Relaxed structures from a DFT study of N on O's site in amorphous In-Zn oxide (In:Zn = 1:5)

They can include metastable forms and reference structures, such as a clean host or a free molecule. Learned potentials proposed many of the starting structures, and made any amorphous part.

A periodic cell (In12NO77Zn60, charge +1), relaxed in r2SCAN:
150
Lattice="12.2385 0 0 0 12.2385 0 0 0 12.2385" pbc="T T T"
Zn 6.116 6.505 0.028
O 11.34 3.142 0.13
Zn 7.61 3.437 0.053
O 9.446 10.089 0.058
O 2.095 1.676 0.221
Zn 10.225 4.865 0.296
Zn 0.802 6.642 0.411
O 12.028 8.609 0.372
Zn 6.375 0.236 0.676
Zn 4.103 2.021 0.697
Zn 0.911 3.136 0.7
O 1.875 4.882 0.742
Zn 1.129 0.067 0.764
O 6.536 2.123 0.9
In 10.12 1.646 1.008
O 8.985 3.729 1.444
O 4.53 0.218 1.469
O 11.552 0.19 1.511
Zn 3.745 10.644 1.506
O 11.409 5.944 1.556
Zn 1.026 9.327 1.735
O 6.86 10.744 1.694
Zn 10.854 7.838 1.848
O 1.893 7.547 1.926
O 8.923 8.125 1.949
Zn 8.738 10.13 1.871
O 5.99 6.278 2.04
In 3.978 7.201 1.962
O 1.941 10.99 2.115
O 4.256 3.129 2.387
Zn 2.625 4.181 2.499
Zn 7.424 2.163 2.594
O 0.909 3.179 2.737
Zn 5.569 4.478 2.654
O 4.388 9.087 2.777
O 9.152 1.295 2.925
Zn 11.868 4.635 2.929
Zn 7.509 7.212 2.889
O 11.669 9.304 2.943
Zn 11.138 11.206 2.921
Zn 8.854 4.688 3.014
Zn 4.483 1.206 3.183
O 3.479 5.72 3.529
In 6.064 10.377 3.595
Zn 1.614 6.747 3.681
O 9.309 10.699 3.676
O 6.374 0.932 3.826
O 7.051 3.834 3.792
Zn 0.95 1.689 3.966
O 10.386 4.057 4.141
Zn 2.413 11.44 4.086
O 2.844 1.082 4.173
O 8.644 6.188 4.192
O 7.045 8.605 4.178
Zn 8.245 0.015 4.391
Zn 9.973 2.3 4.391
O 0.258 5.701 4.518
O 12.092 12.119 4.524
Zn 3.577 9.11 4.647
Zn 0.155 9.149 4.711
O 4.334 10.946 4.661
O 1.893 8.209 4.966
Zn 6.222 2.351 5.092
Zn 10.567 6.015 5.091
In 9.069 9.096 5.069
N 0.799 10.986 5.113
Zn 4.337 5.098 5.279
O 10.875 7.99 5.46
O 7.077 11.091 5.526
O 9.456 1.035 5.71
O 1.076 2.517 5.708
O 4.626 3.214 5.683
In 7.742 4.893 5.687
Zn 2.998 2.25 5.803
Zn 0.957 4.465 5.823
Zn 6.225 7.858 5.822
O 5.98 5.931 6.146
O 4.313 8.228 6.293
Zn 5.252 11.644 6.263
In 10.987 12.047 6.377
O 7.432 2.972 6.54
O 2.765 5.193 6.454
Zn 2.567 7.125 6.496
O 9.496 5.461 6.735
O 7.891 8.412 6.733
O 9.834 10.398 6.782
Zn 1.228 10.916 7.094
Zn 11.843 7.951 7.157
O 3.114 11.005 7.265
O 5.197 0.979 7.39
Zn 8.598 1.625 7.42
O 0.072 4.167 7.522
In 7.794 10.497 7.537
Zn 0.599 2.254 7.75
Zn 5.818 2.82 7.7
O 0.16 0.302 7.759
Zn 8.958 7.105 7.754
O 1.221 7.096 7.865
Zn 3.347 0.486 8.03
O 2.644 2.275 8.049
Zn 10.375 4.255 7.97
Zn 3.267 4.19 8.057
In 4.164 9.351 8.093
O 0.211 9.618 8.098
O 5.768 10.659 8.124
Zn 5.788 6.166 8.23
O 8.053 0.118 8.618
O 9.891 2.481 8.593
O 5.11 4.412 8.574
O 10.542 7.726 8.653
Zn 10.477 9.71 8.69
O 7.595 6.468 8.976
In 0.756 5.432 9.092
O 5.175 7.807 9.207
In 5.903 0.216 9.39
Zn 1.123 8.47 9.42
O 8.388 9.618 9.405
O 6.574 2.221 9.603
O 11.067 4.967 9.745
Zn 7.056 8.259 9.736
O 2.847 9.247 9.731
Zn 12.213 0.083 9.805
O 2.387 4.439 9.833
O 0.404 1.988 9.87
O 3.709 0.322 9.999
Zn 8.497 2.098 10.025
O 10.776 11.057 10.062
In 2.469 2.181 10.362
Zn 11.034 3.073 10.379
Zn 5.587 3.712 10.369
Zn 8.31 5.406 10.365
Zn 10.916 6.878 10.383
O 0.663 6.97 10.639
In 8.751 11.338 10.69
Zn 2.878 10.943 10.818
Zn 3.996 8.156 10.878
O 9.031 3.746 10.959
O 6.63 11.539 11.187
O 1.003 11.31 11.273
O 4.073 3.183 11.402
O 6.64 4.918 11.443
O 9.087 0.982 11.565
Zn 3.193 4.985 11.561
O 9.474 6.526 11.587
O 6.867 8.214 11.733
Zn 11.489 10.179 11.688
O 4.137 9.841 12.021
O 4.104 6.675 12.104
Zn 8.807 8.212 12.187
Zn 6.079 9.917 12.195

A periodic cell (In12NO77Zn60, charge +1), relaxed in HSE06:
150
Lattice="12.2385 0 0 0 12.2385 0 0 0 12.2385" pbc="T T T"
Zn 6.102 6.496 0.029
O 11.335 3.118 0.127
Zn 7.623 3.437 0.055
O 9.419 10.091 0.06
O 2.081 1.677 0.207
Zn 10.225 4.853 0.296
Zn 0.797 6.642 0.418
O 12.017 8.619 0.368
Zn 1.127 0.057 0.748
Zn 6.359 0.236 0.672
Zn 4.074 2.02 0.691
Zn 0.904 3.138 0.702
O 1.874 4.878 0.74
O 6.554 2.116 0.9
In 10.124 1.622 0.983
O 8.989 3.728 1.444
O 11.531 0.145 1.468
O 4.522 0.223 1.466
Zn 3.752 10.638 1.508
O 11.409 5.937 1.557
Zn 1.023 9.315 1.736
O 6.835 10.737 1.712
Zn 10.85 7.84 1.837
O 1.898 7.54 1.928
O 8.916 8.115 1.941
Zn 8.712 10.112 1.877
O 5.983 6.279 2.039
In 3.974 7.191 1.961
O 1.947 10.983 2.104
O 4.261 3.129 2.373
Zn 2.634 4.186 2.488
Zn 7.439 2.157 2.589
Zn 5.582 4.47 2.64
O 0.915 3.185 2.735
O 4.39 9.062 2.781
O 9.173 1.289 2.898
Zn 11.868 4.637 2.944
Zn 7.509 7.21 2.901
O 11.67 9.301 2.942
Zn 11.141 11.204 2.926
Zn 8.864 4.667 3.025
Zn 4.501 1.211 3.176
O 3.482 5.722 3.527
In 6.056 10.344 3.603
Zn 1.623 6.749 3.692
O 9.303 10.692 3.678
O 6.391 0.949 3.838
O 7.058 3.837 3.788
Zn 1 1.717 3.979
Zn 2.413 11.443 4.072
O 2.869 1.079 4.187
O 10.389 4.049 4.151
O 8.639 6.175 4.192
O 7.054 8.602 4.19
Zn 8.237 0.01 4.39
Zn 9.966 2.289 4.367
O 0.253 5.709 4.524
O 12.098 12.101 4.542
O 4.336 10.928 4.65
Zn 3.587 9.09 4.656
Zn 0.154 9.153 4.707
O 1.892 8.211 4.973
Zn 6.234 2.381 5.087
Zn 10.556 6.032 5.09
In 9.063 9.123 5.091
N 0.787 11.002 5.097
Zn 4.339 5.107 5.297
O 10.859 8.012 5.469
O 7.072 11.075 5.521
O 9.457 1.034 5.7
O 1.098 2.535 5.712
O 4.632 3.224 5.681
In 7.747 4.904 5.688
Zn 3.017 2.243 5.823
Zn 0.961 4.481 5.838
Zn 6.233 7.862 5.838
O 5.997 5.936 6.149
O 4.315 8.23 6.311
Zn 5.252 11.638 6.257
In 10.978 12.054 6.373
O 7.437 2.994 6.539
O 2.771 5.207 6.467
Zn 2.554 7.135 6.51
O 9.49 5.468 6.737
O 7.894 8.433 6.742
O 9.824 10.422 6.784
Zn 1.228 10.916 7.078
Zn 11.825 7.961 7.175
O 3.115 11 7.27
O 5.2 0.977 7.382
Zn 8.601 1.635 7.408
O 0.08 4.169 7.533
In 7.788 10.511 7.542
O 0.147 0.3 7.74
Zn 5.825 2.821 7.7
Zn 0.613 2.254 7.751
Zn 8.955 7.111 7.759
O 1.201 7.089 7.869
O 2.655 2.266 8.048
Zn 10.384 4.259 7.968
Zn 3.371 0.474 8.052
Zn 3.266 4.188 8.066
In 4.172 9.361 8.096
O 0.209 9.624 8.097
O 5.768 10.667 8.127
Zn 5.797 6.159 8.243
O 8.044 0.125 8.606
O 9.886 2.486 8.584
O 5.108 4.41 8.577
O 10.529 7.745 8.666
Zn 10.474 9.728 8.693
O 7.599 6.469 8.983
In 0.751 5.436 9.098
O 5.175 7.815 9.199
In 5.915 0.219 9.385
Zn 1.131 8.469 9.414
O 8.373 9.638 9.402
O 6.574 2.214 9.598
O 11.074 4.969 9.744
Zn 7.056 8.26 9.73
O 2.856 9.242 9.72
Zn 12.213 0.071 9.792
O 2.371 4.438 9.828
O 0.414 1.979 9.863
O 3.72 0.327 10.008
Zn 8.501 2.095 10.017
O 10.762 11.064 10.073
In 2.466 2.177 10.355
Zn 11.039 3.074 10.372
Zn 5.585 3.699 10.369
Zn 8.306 5.413 10.388
Zn 10.92 6.88 10.382
O 0.664 6.968 10.639
In 8.744 11.334 10.694
Zn 2.882 10.937 10.809
Zn 4.01 8.16 10.876
O 9.033 3.74 10.951
O 6.63 11.544 11.182
O 1.007 11.307 11.258
O 4.058 3.177 11.386
O 6.635 4.909 11.446
O 9.087 0.973 11.555
Zn 3.181 4.98 11.555
O 9.482 6.528 11.588
O 6.853 8.209 11.725
Zn 11.468 10.211 11.72
O 4.141 9.843 12.019
O 4.096 6.676 12.108
Zn 8.788 8.207 12.189
Zn 6.083 9.919 12.191

A periodic cell (In12NO77Zn60, net moment 1 μB), relaxed in r2SCAN:
150
Lattice="12.2385 0 0 0 12.2385 0 0 0 12.2385" pbc="T T T"
Zn 7.604 3.387 0.022
Zn 6.136 6.482 0.049
O 9.322 10.095 0.067
O 2.087 1.692 0.247
O 11.324 3.091 0.155
Zn 10.195 4.85 0.328
Zn 0.8 6.642 0.428
O 11.986 8.704 0.371
Zn 1.16 0.049 0.714
Zn 6.348 0.22 0.672
Zn 4.125 2.037 0.71
Zn 0.906 3.167 0.701
O 1.884 4.901 0.716
In 10.111 1.535 0.915
O 6.479 2.117 0.884
O 11.433 12.081 1.117
O 8.941 3.73 1.416
O 4.501 0.213 1.471
O 11.411 5.954 1.547
Zn 3.708 10.649 1.557
Zn 1.012 9.336 1.738
O 6.82 10.735 1.716
Zn 10.861 7.872 1.831
O 1.889 7.553 1.919
Zn 8.705 10.13 1.903
In 3.989 7.208 1.971
O 8.93 8.119 1.965
O 6.005 6.267 2.057
O 1.898 11.016 2.171
O 4.263 3.125 2.406
Zn 2.659 4.215 2.473
Zn 7.425 2.13 2.563
O 0.954 3.27 2.72
Zn 5.6 4.456 2.653
O 9.123 1.213 2.774
O 4.373 9.087 2.796
Zn 11.823 4.635 2.941
Zn 7.556 7.163 2.919
Zn 11.164 11.264 2.893
O 11.676 9.329 2.977
Zn 8.89 4.538 3.072
Zn 4.471 1.165 3.198
O 3.488 5.736 3.531
In 6.046 10.354 3.624
Zn 1.612 6.714 3.665
O 9.318 10.697 3.682
O 6.374 0.917 3.822
O 7.055 3.793 3.796
Zn 0.972 1.793 3.947
O 11.695 0.557 4.085
O 10.416 3.895 4.13
O 2.834 1.066 4.189
Zn 10.288 2.017 4.2
O 8.688 6.111 4.19
O 7.064 8.583 4.179
Zn 2.24 11.473 4.2
Zn 8.251 0.018 4.399
O 0.235 5.704 4.525
Zn 0.153 9.077 4.734
Zn 3.546 9.133 4.667
O 4.294 10.953 4.673
O 1.912 8.149 4.955
Zn 6.261 2.329 5.1
Zn 10.565 6 5.098
In 9.097 9.122 5.096
Zn 4.358 5.107 5.282
N 0.773 10.819 5.334
O 10.875 7.968 5.507
O 7.062 11.074 5.515
O 9.477 0.956 5.679
O 1.157 2.563 5.728
O 4.666 3.225 5.677
In 7.767 4.853 5.698
Zn 3.048 2.267 5.788
Zn 0.969 4.491 5.836
Zn 6.243 7.858 5.826
O 6.011 5.928 6.143
In 11.179 11.97 6.066
O 4.325 8.233 6.298
Zn 5.249 11.642 6.257
O 2.787 5.207 6.461
Zn 2.571 7.132 6.521
O 7.46 2.947 6.559
O 9.505 5.47 6.747
O 7.901 8.426 6.741
O 9.881 10.431 6.766
Zn 11.839 7.981 7.215
Zn 1.241 10.925 7.307
O 3.119 11.018 7.307
O 5.19 0.989 7.365
Zn 8.726 1.575 7.35
O 0.082 4.18 7.534
In 7.833 10.534 7.515
O 0.105 0.317 7.724
Zn 0.592 2.245 7.736
Zn 5.855 2.819 7.708
Zn 8.973 7.123 7.758
O 1.23 7.123 7.898
Zn 3.361 0.517 8.037
Zn 10.387 4.267 7.974
O 2.64 2.286 8.102
Zn 3.268 4.188 8.061
In 4.193 9.348 8.098
O 5.788 10.665 8.103
Zn 5.81 6.164 8.225
O 0.205 9.621 8.218
O 8.039 0.142 8.623
O 9.893 2.504 8.591
O 5.116 4.418 8.564
O 10.529 7.762 8.69
Zn 10.478 9.777 8.722
O 7.612 6.469 8.978
In 0.753 5.45 9.106
O 5.196 7.802 9.21
In 5.901 0.217 9.38
O 8.381 9.633 9.386
Zn 1.129 8.484 9.518
O 6.541 2.229 9.604
Zn 7.073 8.262 9.736
O 2.881 9.238 9.737
Zn 12.189 0.092 9.77
O 2.395 4.468 9.83
O 11.068 4.989 9.761
O 0.389 2.008 9.875
O 3.741 0.336 10.003
Zn 8.474 2.109 9.952
O 10.744 11.106 10.126
In 2.453 2.176 10.376
Zn 11.022 3.088 10.382
Zn 5.561 3.721 10.367
Zn 8.316 5.401 10.37
Zn 10.907 6.905 10.411
O 0.655 6.973 10.682
In 8.7 11.34 10.676
Zn 2.923 10.949 10.817
O 9.036 3.734 10.942
Zn 4.029 8.158 10.892
O 1.07 11.359 11.198
O 6.58 11.514 11.185
O 4.054 3.189 11.407
O 6.642 4.904 11.436
O 8.961 0.997 11.531
Zn 3.202 5.005 11.546
O 9.461 6.522 11.604
O 6.846 8.202 11.733
Zn 11.39 10.423 11.909
O 4.123 6.676 12.117
O 4.116 9.831 12.067
Zn 8.789 8.207 12.204
Zn 6.064 9.9 12.229

A periodic cell (In12NO77Zn60, net moment 1 μB), relaxed in HSE06:
150
Lattice="12.2385 0 0 0 12.2385 0 0 0 12.2385" pbc="T T T"
Zn 7.612 3.398 0.027
Zn 6.118 6.475 0.049
O 9.298 10.098 0.067
O 2.075 1.694 0.23
O 11.316 3.076 0.158
Zn 10.193 4.85 0.333
Zn 0.798 6.632 0.436
O 11.973 8.707 0.362
Zn 1.161 0.037 0.694
Zn 6.333 0.221 0.669
Zn 4.097 2.035 0.702
Zn 0.898 3.163 0.711
O 1.884 4.891 0.72
In 10.117 1.519 0.891
O 6.501 2.111 0.888
O 11.435 12.079 1.117
O 8.932 3.759 1.416
O 4.496 0.217 1.468
O 11.413 5.949 1.554
Zn 3.721 10.639 1.555
Zn 1.003 9.325 1.73
O 6.798 10.727 1.734
Zn 10.854 7.871 1.818
O 1.891 7.547 1.923
Zn 8.684 10.115 1.909
In 3.981 7.195 1.972
O 8.921 8.111 1.956
O 5.996 6.266 2.054
O 1.906 11.003 2.15
O 4.271 3.126 2.389
Zn 2.666 4.211 2.471
Zn 7.445 2.123 2.561
Zn 5.621 4.443 2.63
O 9.151 1.218 2.743
O 0.961 3.267 2.725
O 4.373 9.06 2.8
Zn 7.556 7.159 2.93
Zn 11.164 11.274 2.901
Zn 11.832 4.632 2.957
O 11.667 9.335 2.963
Zn 8.903 4.515 3.094
Zn 4.489 1.173 3.189
O 3.482 5.738 3.531
In 6.04 10.32 3.63
Zn 1.621 6.719 3.68
O 9.309 10.693 3.685
O 6.393 0.932 3.834
O 7.062 3.798 3.795
Zn 0.985 1.8 3.967
O 11.71 0.548 4.112
O 10.427 3.879 4.133
O 2.851 1.065 4.191
Zn 10.288 1.999 4.191
O 8.684 6.1 4.195
O 7.07 8.578 4.189
Zn 2.252 11.477 4.163
Zn 8.239 0.01 4.407
O 0.228 5.713 4.534
Zn 0.136 9.071 4.714
Zn 3.552 9.113 4.675
O 4.299 10.935 4.659
O 1.901 8.16 4.967
Zn 6.27 2.359 5.095
Zn 10.555 6.019 5.101
In 9.088 9.146 5.114
Zn 4.358 5.117 5.3
N 0.777 10.822 5.31
O 10.857 7.99 5.514
O 7.054 11.053 5.513
O 9.471 0.949 5.673
O 1.177 2.579 5.734
O 4.668 3.235 5.669
In 7.769 4.865 5.702
Zn 3.062 2.264 5.784
Zn 6.249 7.862 5.842
Zn 0.972 4.504 5.851
O 6.024 5.934 6.147
In 11.169 11.975 6.073
O 4.323 8.237 6.316
Zn 5.245 11.632 6.253
O 2.791 5.221 6.473
Zn 2.556 7.142 6.534
O 7.462 2.97 6.557
O 9.499 5.475 6.748
O 7.905 8.444 6.747
O 9.872 10.45 6.764
Zn 11.826 7.99 7.23
Zn 8.726 1.586 7.34
Zn 1.238 10.934 7.298
O 3.121 11.014 7.314
O 5.196 0.986 7.355
O 0.09 4.184 7.546
In 7.827 10.544 7.52
O 0.094 0.318 7.708
Zn 0.608 2.248 7.739
Zn 5.862 2.815 7.709
Zn 8.97 7.127 7.762
O 1.21 7.115 7.903
Zn 10.396 4.27 7.971
Zn 3.385 0.508 8.056
O 2.649 2.277 8.111
Zn 3.266 4.183 8.068
In 4.198 9.358 8.103
O 5.787 10.67 8.109
Zn 5.816 6.156 8.241
O 0.207 9.624 8.216
O 8.032 0.144 8.61
O 9.886 2.51 8.581
O 5.114 4.412 8.564
O 10.518 7.777 8.699
Zn 10.479 9.789 8.722
O 7.614 6.471 8.984
In 0.75 5.453 9.113
O 5.194 7.809 9.201
In 5.913 0.217 9.377
O 8.368 9.65 9.382
Zn 1.135 8.483 9.512
O 6.543 2.218 9.6
Zn 7.071 8.264 9.729
O 2.89 9.232 9.729
Zn 12.187 0.087 9.767
O 2.381 4.471 9.826
O 11.075 4.992 9.759
O 0.395 2.003 9.873
Zn 8.479 2.109 9.948
O 3.759 0.339 10.01
O 10.736 11.108 10.133
In 2.449 2.173 10.369
Zn 11.024 3.093 10.379
Zn 5.56 3.705 10.364
Zn 8.313 5.41 10.392
Zn 10.914 6.907 10.409
O 0.659 6.969 10.684
In 8.698 11.337 10.676
Zn 2.93 10.944 10.805
O 9.035 3.73 10.936
Zn 4.042 8.162 10.892
O 1.079 11.359 11.182
O 6.587 11.522 11.182
O 4.042 3.183 11.391
O 6.633 4.899 11.433
O 8.982 0.988 11.513
Zn 3.187 4.998 11.544
O 9.469 6.53 11.603
O 6.833 8.196 11.723
Zn 11.367 10.427 11.918
O 4.111 6.677 12.124
O 4.126 9.835 12.062
Zn 8.768 8.204 12.205
Zn 6.073 9.904 12.224

A periodic cell (In12NO77Zn60, charge -1), relaxed in r2SCAN:
150
Lattice="12.2385 0 0 0 12.2385 0 0 0 12.2385" pbc="T T T"
Zn 7.598 3.358 0.015
Zn 6.065 9.88 0.015
Zn 6.14 6.454 0.067
O 9.308 10.071 0.069
O 11.292 3.043 0.185
O 2.074 1.679 0.258
Zn 10.174 4.826 0.328
O 11.975 8.681 0.346
Zn 0.798 6.613 0.422
Zn 1.139 0.03 0.677
Zn 6.352 0.199 0.683
Zn 4.135 2.025 0.727
Zn 0.884 3.15 0.704
O 1.872 4.877 0.686
In 10.111 1.46 0.939
O 6.445 2.102 0.864
O 11.42 12.01 1.101
O 8.887 3.779 1.421
O 4.497 0.188 1.473
O 11.401 5.94 1.528
Zn 3.698 10.633 1.585
Zn 0.998 9.299 1.724
O 6.836 10.722 1.728
Zn 10.855 7.854 1.823
O 1.893 7.523 1.906
Zn 8.728 10.116 1.916
In 3.999 7.229 1.988
O 8.924 8.098 1.96
O 6.005 6.271 2.071
O 1.861 10.998 2.126
O 4.252 3.103 2.421
Zn 2.664 4.216 2.441
Zn 7.361 2.148 2.558
O 0.951 3.32 2.711
Zn 5.55 4.474 2.696
O 9.052 1.231 2.764
O 4.364 9.102 2.814
Zn 11.803 4.654 2.946
Zn 7.549 7.173 2.938
Zn 11.235 11.235 2.94
O 11.684 9.27 2.977
Zn 8.841 4.575 3.073
Zn 4.44 1.083 3.225
O 3.522 5.709 3.518
In 6.061 10.357 3.642
Zn 1.629 6.692 3.66
O 9.348 10.688 3.684
O 6.351 0.909 3.821
O 7.02 3.796 3.815
O 11.648 0.692 3.929
Zn 0.957 1.84 3.922
O 10.376 3.944 4.132
Zn 1.949 11.514 4.14
O 2.786 1.017 4.173
Zn 10.256 2.059 4.165
O 8.654 6.12 4.223
O 7.073 8.591 4.196
Zn 8.277 0.021 4.39
O 0.238 5.703 4.53
Zn 3.495 9.237 4.716
O 4.352 10.971 4.694
Zn 0.154 9.012 4.761
O 1.954 8.113 4.933
Zn 6.251 2.307 5.109
Zn 10.55 5.977 5.117
In 9.111 9.135 5.129
Zn 4.356 5.081 5.294
N 0.652 10.771 5.329
O 10.857 7.93 5.546
O 7.108 11.091 5.533
O 9.512 0.957 5.667
O 1.165 2.572 5.715
O 4.649 3.193 5.684
In 7.755 4.833 5.716
Zn 3.04 2.216 5.772
Zn 0.975 4.495 5.843
Zn 6.237 7.857 5.834
In 11.232 11.96 5.97
O 6.001 5.917 6.151
O 4.331 8.243 6.309
Zn 5.265 11.621 6.287
O 2.792 5.2 6.469
Zn 2.589 7.133 6.52
O 7.461 2.917 6.563
O 9.493 5.439 6.768
O 7.895 8.412 6.755
O 9.882 10.436 6.786
Zn 11.852 8.002 7.246
Zn 1.251 10.799 7.186
Zn 8.761 1.54 7.341
O 5.184 0.968 7.394
O 3.14 10.979 7.354
O 0.081 4.159 7.535
In 7.852 10.532 7.531
O 0.133 0.293 7.693
Zn 0.586 2.213 7.723
Zn 5.868 2.785 7.726
Zn 8.977 7.112 7.758
O 1.242 7.114 7.897
Zn 3.332 0.481 8.048
Zn 3.275 4.15 8.05
Zn 10.39 4.247 7.994
O 2.635 2.259 8.105
In 4.208 9.33 8.124
O 5.811 10.645 8.126
Zn 5.809 6.143 8.23
O 0.217 9.611 8.301
O 8.043 0.143 8.647
O 9.89 2.485 8.601
O 5.122 4.392 8.562
O 10.524 7.746 8.701
Zn 10.49 9.783 8.719
O 7.613 6.447 8.978
In 0.762 5.436 9.096
O 5.203 7.773 9.224
In 5.891 0.199 9.396
O 8.38 9.615 9.402
O 6.537 2.211 9.626
Zn 1.135 8.474 9.56
Zn 12.219 0.033 9.695
Zn 7.078 8.243 9.74
O 2.405 4.455 9.818
O 11.086 4.96 9.778
O 2.9 9.202 9.769
O 0.385 1.982 9.882
O 3.74 0.321 10.022
Zn 8.474 2.076 9.955
O 10.73 11.113 10.134
In 2.442 2.153 10.383
Zn 11.027 3.054 10.397
Zn 5.547 3.701 10.374
Zn 8.313 5.377 10.368
Zn 10.912 6.886 10.413
O 0.664 6.94 10.685
In 8.691 11.323 10.686
Zn 2.932 10.922 10.823
O 9.036 3.711 10.942
Zn 4.046 8.133 10.917
O 1.076 11.341 11.167
O 6.57 11.489 11.196
O 4.042 3.17 11.413
O 6.637 4.886 11.429
Zn 3.202 4.993 11.535
O 8.924 0.979 11.563
O 9.455 6.506 11.594
O 6.835 8.179 11.74
Zn 11.379 10.406 11.898
O 4.128 6.651 12.138
O 4.118 9.808 12.093
Zn 8.781 8.187 12.202

A periodic cell (In12NO77Zn60, charge -1), relaxed in HSE06:
150
Lattice="12.2385 0 0 0 12.2385 0 0 0 12.2385" pbc="T T T"
Zn 7.595 3.372 0.013
Zn 6.072 9.883 0.011
Zn 6.125 6.444 0.067
O 9.289 10.072 0.068
O 2.061 1.682 0.248
O 11.272 3.027 0.206
Zn 10.16 4.833 0.343
O 11.967 8.679 0.342
Zn 0.796 6.608 0.428
Zn 1.146 0.015 0.661
Zn 6.338 0.196 0.681
Zn 4.116 2.024 0.721
Zn 0.871 3.148 0.715
O 1.868 4.87 0.684
In 10.127 1.416 0.907
O 6.463 2.094 0.86
O 11.427 11.993 1.101
O 8.831 3.865 1.418
O 4.492 0.189 1.472
O 11.404 5.938 1.532
Zn 3.707 10.623 1.591
Zn 0.992 9.284 1.723
O 6.82 10.714 1.744
Zn 10.85 7.852 1.816
O 1.898 7.515 1.912
Zn 8.711 10.1 1.92
In 3.993 7.218 1.988
O 8.916 8.091 1.952
O 5.997 6.276 2.069
O 1.866 10.985 2.116
O 4.262 3.106 2.406
Zn 2.675 4.216 2.433
Zn 7.381 2.156 2.549
O 9.079 1.251 2.723
O 0.961 3.331 2.715
Zn 5.567 4.47 2.68
O 4.367 9.08 2.815
Zn 7.55 7.17 2.95
Zn 11.81 4.659 2.961
O 11.68 9.267 2.97
Zn 11.241 11.235 2.953
Zn 8.847 4.565 3.103
Zn 4.456 1.079 3.22
O 3.521 5.711 3.517
In 6.061 10.328 3.647
Zn 1.64 6.698 3.678
O 9.342 10.686 3.686
O 6.377 0.925 3.826
O 7.022 3.805 3.82
O 11.667 0.699 3.929
Zn 0.969 1.861 3.935
Zn 10.262 2.049 4.147
O 10.385 3.937 4.131
Zn 1.921 11.527 4.117
O 2.795 1.011 4.171
O 8.646 6.119 4.242
O 7.081 8.589 4.206
Zn 8.271 0.019 4.39
O 0.233 5.713 4.542
Zn 3.511 9.221 4.723
O 4.373 10.955 4.686
Zn 0.144 9.021 4.754
O 1.948 8.123 4.946
Zn 6.259 2.338 5.099
Zn 10.541 5.997 5.122
In 9.105 9.162 5.149
Zn 4.357 5.086 5.311
N 0.631 10.784 5.318
O 7.113 11.074 5.532
O 10.84 7.952 5.552
O 9.517 0.951 5.654
O 1.184 2.586 5.723
O 4.648 3.197 5.677
In 7.758 4.845 5.729
Zn 3.05 2.208 5.762
Zn 6.245 7.858 5.848
Zn 0.979 4.505 5.859
In 11.231 11.964 5.97
O 6.012 5.921 6.157
O 4.332 8.244 6.326
Zn 5.276 11.615 6.282
O 2.797 5.21 6.48
Zn 2.578 7.139 6.531
O 7.464 2.934 6.559
O 9.491 5.441 6.773
O 7.899 8.429 6.761
O 9.87 10.456 6.788
Zn 1.247 10.802 7.17
Zn 8.766 1.546 7.328
Zn 11.839 8 7.257
O 5.186 0.962 7.388
O 3.137 10.972 7.359
O 0.089 4.16 7.548
In 7.847 10.539 7.537
O 0.121 0.296 7.686
Zn 0.6 2.212 7.729
Zn 5.877 2.777 7.725
Zn 8.974 7.116 7.761
O 1.224 7.101 7.9
Zn 10.4 4.247 7.994
Zn 3.354 0.469 8.068
O 2.639 2.246 8.122
Zn 3.27 4.14 8.056
In 4.214 9.338 8.127
O 5.81 10.649 8.13
Zn 5.814 6.133 8.246
O 0.219 9.609 8.29
O 8.037 0.143 8.635
O 9.884 2.488 8.591
O 5.118 4.382 8.557
O 10.514 7.76 8.708
Zn 10.493 9.795 8.709
O 7.616 6.446 8.98
In 0.759 5.436 9.105
O 5.201 7.778 9.215
In 5.902 0.197 9.393
O 8.366 9.627 9.397
Zn 1.147 8.469 9.545
O 6.538 2.198 9.622
Zn 12.214 0.03 9.692
Zn 7.076 8.24 9.734
O 2.394 4.458 9.813
O 11.092 4.961 9.779
O 2.91 9.195 9.76
O 0.386 1.98 9.893
Zn 8.478 2.071 9.948
O 3.757 0.321 10.029
O 10.726 11.106 10.138
In 2.436 2.147 10.381
Zn 11.023 3.061 10.406
Zn 5.541 3.683 10.365
Zn 8.31 5.383 10.388
Zn 10.918 6.888 10.409
O 0.666 6.939 10.682
In 8.69 11.313 10.681
Zn 2.94 10.916 10.813
O 9.032 3.703 10.936
Zn 4.061 8.137 10.916
O 1.086 11.341 11.154
O 6.577 11.493 11.192
O 4.028 3.162 11.398
O 6.621 4.885 11.413
O 8.95 0.961 11.539
Zn 3.188 4.986 11.533
O 9.46 6.515 11.589
O 6.821 8.173 11.73
Zn 11.363 10.401 11.903
O 4.117 6.652 12.144
O 4.125 9.81 12.091
Zn 8.759 8.184 12.203
